Relaxed point defects in MgGa2O4 (Imma)

Each is one defect in a periodic cell, named by the atoms that it adds and removes. Nearby atoms may have rearranged, and its site needn't be the most stable one. Unless it was free, the lattice is the bulk crystal's, which may come from another functional.

One interstitial Li atom (Ga24LiMg12O48), relaxed in r2SCAN with the lattice free:
85
Lattice="-8.7454 2.991 4.1569 -17.4907 0 0 0 -5.8931 8.25" pbc="T T T"
Ga -17.487 0.005 0.012
Ga -11.648 0.003 0.025
Ga -5.808 0.005 0.012
O -17.497 0.062 1.978
O -5.799 0.062 1.978
O -11.648 0.002 2.057
Mg -16.022 1.496 2.089
Mg -7.274 1.496 2.089
O -14.566 0.073 2.189
O -8.73 0.073 2.189
O -2.902 0.207 2.245
Ga -11.648 -1.711 2.9
Ga -17.465 -1.494 3.011
Ga -5.83 -1.494 3.011
Li -11.648 0.12 4.003
O -19.026 -1.489 4.1
O -15.922 -1.483 4.134
O -13.128 -1.464 4.108
O -10.167 -1.464 4.108
O -7.374 -1.483 4.134
O -4.269 -1.489 4.1
Ga -20.393 0.014 4.15
Ga -14.587 0.014 4.145
Ga -8.708 0.014 4.145
O -21.76 1.515 4.191
O -19.026 1.515 4.191
O -15.919 1.51 4.155
O -13.113 1.488 4.178
O -10.182 1.488 4.178
O -7.376 1.51 4.155
Ga -23.322 1.52 5.28
Ga -17.465 1.52 5.28
Ga -11.648 1.701 5.441
O -14.552 -2.891 6.081
O -8.744 -2.891 6.081
O -2.902 -2.93 6.077
O -20.393 -0.187 6.052
O -14.564 -0.044 6.098
O -8.731 -0.044 6.098
Mg -18.912 -1.532 6.176
Mg -16.018 -1.471 6.2
Mg -13.107 -1.466 6.196
Mg -10.188 -1.466 6.196
Mg -7.278 -1.471 6.2
Mg -4.383 -1.532 6.176
O -17.462 -2.907 6.29
O -11.648 -2.878 6.294
O -5.833 -2.907 6.29
O -23.292 -0.038 6.309
O -17.494 -0.038 6.309
O -11.648 0.009 6.251
Ga -14.565 -4.418 7.156
Ga -8.73 -4.418 7.156
Ga -2.902 -4.447 7.153
O -13.021 -1.452 8.249
O -10.275 -1.452 8.249
O -18.855 -4.418 8.287
O -16.104 -4.412 8.281
O -13.018 -4.42 8.286
O -10.277 -4.42 8.286
O -7.192 -4.412 8.281
O -4.44 -4.418 8.287
Ga -17.472 -2.935 8.269
Ga -11.648 -2.934 8.264
Ga -5.823 -2.935 8.269
O -21.932 -1.452 8.251
O -18.855 -1.452 8.251
O -16.104 -1.456 8.257
O -7.191 -1.456 8.257
Ga -23.302 0.02 8.277
Ga -17.484 0.02 8.276
Ga -11.648 0.017 8.269
Ga -20.393 -1.427 9.385
Ga -14.565 -1.449 9.379
Ga -8.731 -1.449 9.379
O -23.322 -2.962 10.247
O -17.464 -2.962 10.247
O -11.648 -2.993 10.238
Mg -13.119 -4.391 10.324
Mg -10.177 -4.391 10.324
Mg -21.872 -4.339 10.362
Mg -18.914 -4.339 10.362
O -14.555 -2.975 10.457
O -8.741 -2.975 10.457
O -20.393 -2.942 10.462

One interstitial H atom (Ga24HMg12O48), relaxed in r2SCAN with the lattice free:
85
Lattice="-8.7655 2.9686 4.1334 -17.5311 0.0173 -0.0128 0.0119 -5.9229 8.2817" pbc="T T T"
O -17.504 0.066 1.944
H -12.814 -0.195 2.022
O -11.822 -0.045 2.025
O -5.859 0.06 1.963
Mg -18.982 1.481 2.035
O -14.478 0.064 2.123
O -8.819 0.06 2.152
O -2.917 0.055 2.151
Ga -17.517 -1.467 3.011
Ga -5.834 -1.477 3.022
Ga -11.636 -1.652 3.151
O -19.064 -1.459 4.12
O -15.956 -1.451 4.114
O -7.38 -1.47 4.135
O -4.285 -1.474 4.134
Ga -20.443 0.019 4.107
Ga -14.589 0.026 4.134
Ga -8.756 0.009 4.128
O -21.813 1.511 4.1
O -19.093 1.52 4.111
O -15.978 1.487 4.098
O -13.235 1.513 4.092
O -10.147 1.479 4.102
O -7.397 1.485 4.105
O -13.219 -1.485 4.15
O -10.099 -1.495 4.167
Ga -23.39 1.467 5.187
Ga -17.53 1.489 5.221
Ga -11.687 1.485 5.228
O -14.598 -2.894 6.097
O -8.748 -2.908 6.108
O -2.908 -2.905 6.094
O -20.434 -0.071 6.085
O -14.591 -0.041 6.091
O -8.75 -0.048 6.094
Mg -18.967 -1.481 6.177
Mg -16.057 -1.464 6.181
Mg -13.14 -1.475 6.207
Mg -10.2 -1.474 6.213
Mg -7.294 -1.473 6.2
Mg -4.376 -1.49 6.191
O -17.51 -2.891 6.287
O -11.669 -2.903 6.289
O -5.838 -2.89 6.299
O -11.675 -0.053 6.287
O -23.36 -0.033 6.281
O -17.52 -0.038 6.286
Ga -14.597 -4.43 7.151
Ga -8.751 -4.444 7.159
Ga -2.904 -4.418 7.175
O -21.988 -1.455 8.239
O -18.887 -1.461 8.239
O -16.142 -1.464 8.241
Ga -5.861 -5.903 8.285
O -10.318 -4.46 8.295
O -18.885 -4.427 8.265
O -16.134 -4.43 8.277
O -13.033 -4.435 8.289
O -7.22 -4.432 8.29
O -4.466 -4.44 8.27
Ga -5.833 -2.951 8.27
Ga -17.513 -2.946 8.259
Ga -11.659 -2.938 8.251
O -13.048 -1.473 8.258
O -10.295 -1.475 8.256
O -7.206 -1.472 8.258
Ga -23.373 0.017 8.259
Ga -17.492 0 8.267
Ga -11.674 0.016 8.257
Ga -20.438 -1.461 9.341
Ga -8.748 -1.471 9.374
Ga -14.607 -1.432 9.355
O -23.357 -2.999 10.229
O -17.526 -3.007 10.231
O -11.654 -2.992 10.236
Mg -4.375 -4.455 10.323
Mg -16.056 -4.428 10.327
Mg -10.207 -4.399 10.34
Mg -7.303 -4.434 10.336
Mg -13.185 -4.21 10.324
O -20.44 -3.011 10.375
O -14.654 -2.954 10.433
O -8.749 -3.007 10.434
Ga -20.437 -2.927 12.288
Ga -8.752 -2.949 12.4

One interstitial N atom (Ga24Mg12NO48, net moment 1 μB), relaxed in r2SCAN with the lattice free:
85
Lattice="-8.7336 2.9589 4.1336 -17.5073 -0.0518 -0.0479 0.0051 -5.8963 8.2625" pbc="T T T"
O -17.515 0.018 1.917
O -11.648 0.014 1.854
O -14.675 -0.022 2.041
O -5.864 0.101 1.997
O -8.749 0.062 2.134
O -2.834 0.173 2.292
Ga -17.516 -1.531 2.957
Ga -11.697 -1.479 2.981
Ga -5.821 -1.484 2.97
O -13.026 0.765 3.802
Ga -14.721 -0.141 4.011
Ga -2.924 -2.947 4.126
O -16.01 -1.558 4.096
O -13.252 -1.627 4.068
O -19.041 -1.521 4.088
O -10.139 -1.473 4.095
O -7.377 -1.493 4.096
O -4.289 -1.466 4.113
Ga -20.397 0.008 4.139
Ga -8.729 -0.006 4.094
O -21.782 1.461 4.083
O -18.986 1.482 4.102
O -15.92 1.458 4.084
O -10.06 1.492 4.124
O -7.374 1.48 4.097
N -12.976 1.956 4.413
Ga -23.344 1.4 5.149
Ga -17.474 1.48 5.226
Ga -11.402 1.593 5.434
O -14.591 -2.919 6.044
O -14.582 -0.056 6.012
O -8.752 -2.896 6.052
O -2.909 -2.895 6.082
Mg -18.957 -1.508 6.15
Mg -13.119 -1.462 6.124
O -20.413 -0.084 6.063
O -8.745 -0.05 6.072
Mg -16.034 -1.502 6.174
Mg -10.201 -1.474 6.167
Mg -7.288 -1.483 6.163
Mg -4.373 -1.473 6.176
O -23.35 -0.119 6.224
O -17.502 -2.926 6.25
O -11.664 -2.888 6.252
O -5.836 -2.904 6.272
O -17.49 -0.073 6.257
O -11.627 -0.029 6.303
Ga -14.598 -4.45 7.087
Ga -8.76 -4.422 7.109
Ga -2.93 -4.435 7.145
Ga -17.488 -5.93 8.203
Ga -5.875 -5.835 8.249
O -18.886 -4.462 8.224
O -16.135 -4.445 8.218
O -13.043 -4.432 8.178
O -10.288 -4.412 8.231
O -7.224 -4.411 8.245
Ga -17.508 -2.969 8.213
Ga -11.665 -2.943 8.224
O -21.949 -1.519 8.197
O -18.869 -1.486 8.212
O -16.116 -1.491 8.223
O -13.04 -1.469 8.213
O -10.281 -1.472 8.24
O -7.206 -1.468 8.24
Ga -23.322 -0.077 8.209
Ga -17.495 -0.002 8.219
O -4.456 -4.328 8.271
Ga -5.819 -2.924 8.251
Ga -20.416 -1.469 9.328
Ga -14.572 -1.48 9.345
Ga -8.748 -1.45 9.368
Mg -13.175 -4.497 10.157
O -23.346 -3.026 10.175
O -17.482 -3.003 10.187
O -11.698 -3.019 10.204
Mg -21.87 -4.442 10.29
Mg -18.925 -4.404 10.305
Mg -16.047 -4.435 10.278
Mg -10.222 -4.423 10.311
Mg -7.3 -4.393 10.316
O -20.4 -3.001 10.385
O -14.568 -3.027 10.405
O -8.759 -2.983 10.418
Ga -20.372 -2.958 12.329

One interstitial C atom (CGa24Mg12O48), relaxed in r2SCAN with the lattice free:
85
Lattice="-8.7558 2.9892 4.1182 -17.5117 0 0 0 -5.9805 8.2378" pbc="T T T"
O -17.521 0.287 1.911
O -11.678 0.052 1.962
O -5.853 0.052 1.962
O -14.614 0.064 2.148
O -8.765 0.072 2.138
O -2.917 0.064 2.148
Mg -13.145 1.475 2.063
Mg -4.386 1.475 2.063
Ga -11.694 -1.507 2.991
Ga -5.836 -1.507 2.991
Ga -17.521 -1.121 3.084
Ga -8.765 -0.017 4.035
O -13.24 -1.51 4.092
O -10.151 -1.546 4.108
O -7.38 -1.546 4.108
O -4.291 -1.51 4.092
O -19.081 -1.425 4.132
O -15.962 -1.425 4.132
Ga -20.451 0.009 4.111
Ga -14.592 0.009 4.111
O -21.81 1.489 4.12
O -19.063 1.507 4.101
O -15.98 1.507 4.101
O -13.233 1.489 4.12
O -10.172 1.58 4.07
O -7.358 1.58 4.07
Ga -20.445 2.985 4.116
Ga -14.597 2.985 4.116
Ga -23.374 1.507 5.218
Ga -17.521 1.51 5.212
Ga -11.668 1.507 5.218
O -8.765 -3.038 6.028
O -14.605 -2.936 6.039
O -2.926 -2.936 6.039
C -8.765 0.352 5.993
Mg -10.295 -1.707 6.146
Mg -7.235 -1.707 6.146
Mg -13.15 -1.504 6.147
Mg -4.381 -1.504 6.147
O -20.463 -0.059 6.07
O -14.58 -0.059 6.07
O -17.521 -2.927 6.207
Mg -18.989 -1.496 6.151
Mg -16.053 -1.496 6.151
O -23.429 -0.083 6.241
O -17.521 -0.053 6.238
O -11.614 -0.083 6.241
O -11.747 -2.998 6.257
O -5.784 -2.998 6.257
O -8.765 -0.595 6.816
Ga -14.602 -4.488 7.083
Ga -8.765 -4.528 7.133
Ga -2.929 -4.488 7.083
Ga -17.521 -5.944 8.206
O -13.076 -4.504 8.237
O -10.322 -4.504 8.23
O -7.209 -4.504 8.23
O -4.454 -4.504 8.237
O -18.904 -4.447 8.187
O -16.139 -4.447 8.187
Ga -17.521 -2.992 8.182
Ga -11.739 -3.02 8.242
Ga -5.791 -3.02 8.242
O -21.97 -1.509 8.191
O -18.902 -1.509 8.188
O -16.14 -1.509 8.188
O -13.072 -1.509 8.191
Ga -23.377 -0.016 8.204
Ga -17.521 -0.034 8.19
Ga -11.666 -0.016 8.204
O -10.396 -1.582 8.262
O -7.134 -1.582 8.262
Ga -20.444 -1.531 9.306
Ga -14.598 -1.531 9.306
Ga -8.765 -1.493 9.28
O -23.322 -3.066 10.196
O -11.721 -3.066 10.196
O -17.521 -3.017 10.153
Mg -10.234 -4.456 10.279
Mg -7.297 -4.456 10.279
Mg -19.003 -4.414 10.251
Mg -16.039 -4.414 10.251
O -20.457 -3.049 10.384
O -14.585 -3.049 10.384
O -8.765 -3.032 10.356
